Relaxed structures: Fm-3m NiSi2(110) on Im-3m Cr(110)

2 cells of NiSi2(110) on 3 of Cr(110), with [001] along [1-11]; the film is strained by −4.9% and −4.9% in the plane and +4.9% along its normal. The learned potential PET-MAD placed the film on the substrate, for up to three pairs of terminations. DFT then relaxed up to 6 Å on each side of the interface, with the rest of the substrate held and the rest of the film rigid, and the same atoms of each slab alone.

The interface (36 Cr, 14 Ni and 28 Si atoms), relaxed in r2SCAN+rVV10:
78
Lattice="2.9508 4.173 0 -5.9016 4.173 0 0 0 38.4" pbc="T T F"
Cr -2.951 2.086 6.992
Cr 0 2.087 6.992
Cr -4.426 4.173 6.992
Cr -1.475 4.173 6.992
Cr 1.475 4.173 6.992
Cr -2.951 6.26 6.992
Cr 0 0 9.078
Cr -1.475 2.087 9.078
Cr 1.475 2.087 9.078
Cr -2.951 4.173 9.078
Cr 0 4.173 9.078
Cr -1.475 6.26 9.078
Cr -2.951 2.086 11.165
Cr 0 2.087 11.165
Cr -4.426 4.173 11.165
Cr -1.475 4.173 11.165
Cr 1.475 4.173 11.165
Cr -2.951 6.26 11.165
Cr -2.95 4.173 13.249
Cr 0 4.175 13.249
Cr -2.951 8.345 13.249
Cr -1.474 2.088 13.255
Cr 1.475 2.086 13.255
Cr -1.475 6.26 13.252
Cr 0 2.087 15.329
Cr -4.424 4.171 15.331
Cr -1.475 4.178 15.332
Cr 1.476 4.173 15.336
Cr -2.945 6.26 15.339
Cr -0.003 6.261 15.339
Cr -5.889 4.189 17.353
Cr -2.948 4.178 17.354
Cr -0.011 4.156 17.358
Cr -1.483 2.107 17.457
Cr -4.419 6.239 17.46
Cr -1.472 6.264 17.457
Si -3.619 3.215 19.536
Si -2.236 5.131 19.534
Si -0.634 1.069 19.553
Si 0.688 3.12 19.559
Ni 0.037 5.278 19.64
Ni -2.939 7.247 19.637
Si -2.215 2.062 21.549
Si -5.169 4.13 21.513
Si -0.683 4.224 21.515
Si -3.637 6.293 21.548
Ni 0.025 2.09 21.585
Ni -2.926 4.177 21.574
Si -0.691 1.083 23.511
Si 0.742 3.099 23.511
Si -3.634 3.167 23.503
Si -2.217 5.189 23.503
Ni 0.017 5.214 23.526
Ni -2.918 7.314 23.526
Si -2.219 2.049 25.481
Ni 0.025 2.091 25.48
Si -5.17 4.135 25.481
Ni -2.926 4.178 25.48
Si -0.683 4.221 25.48
Si -3.634 6.307 25.48
Si -0.693 1.076 27.431
Si 0.741 3.105 27.431
Si -3.644 3.162 27.431
Si -2.209 5.191 27.431
Ni 0.024 5.221 27.435
Ni -2.926 7.307 27.435
Ni 0.024 2.09 29.301
Ni -2.927 4.176 29.301
Si -2.212 2.057 29.454
Si -5.163 4.144 29.454
Si -0.691 4.208 29.453
Si -3.642 6.294 29.453
Ni 0.022 5.22 31.317
Ni -2.929 7.306 31.317
Si -0.657 1.126 31.426
Si 0.706 3.052 31.43
Si -3.608 3.212 31.426
Si -2.245 5.138 31.43

The strained slab of Fm-3m NiSi2(110) alone (14 Ni and 28 Si atoms), relaxed in r2SCAN+rVV10:
42
Lattice="2.9508 4.173 0 -5.9016 4.173 0 0 0 25.6" pbc="T T F"
Si -0.655 1.134 6.835
Si 0.7 3.051 6.835
Si -3.606 3.221 6.835
Si -2.251 5.138 6.835
Ni 0.022 5.223 6.904
Ni -2.928 7.309 6.904
Si -2.221 2.051 8.784
Si -5.171 4.137 8.784
Si -0.685 4.222 8.784
Si -3.636 6.308 8.784
Ni 0.023 2.093 8.933
Ni -2.928 4.18 8.933
Si -0.691 1.085 10.83
Si 0.736 3.102 10.83
Si -3.642 3.171 10.83
Si -2.215 5.189 10.83
Ni 0.022 5.223 10.82
Ni -2.928 7.31 10.82
Si -2.221 2.051 12.8
Ni 0.023 2.094 12.799
Si -5.172 4.137 12.8
Ni -2.928 4.18 12.799
Si -0.685 4.223 12.8
Si -3.636 6.31 12.8
Si -0.696 1.078 14.75
Si 0.739 3.107 14.75
Si -3.646 3.165 14.75
Si -2.212 5.194 14.75
Ni 0.022 5.223 14.754
Ni -2.929 7.309 14.754
Ni 0.022 2.092 16.621
Ni -2.929 4.178 16.621
Si -2.214 2.06 16.773
Si -5.165 4.146 16.773
Si -0.693 4.21 16.772
Si -3.644 6.297 16.772
Ni 0.02 5.222 18.636
Ni -2.931 7.309 18.636
Si -0.659 1.128 18.746
Si 0.704 3.054 18.749
Si -3.61 3.215 18.746
Si -2.247 5.141 18.749
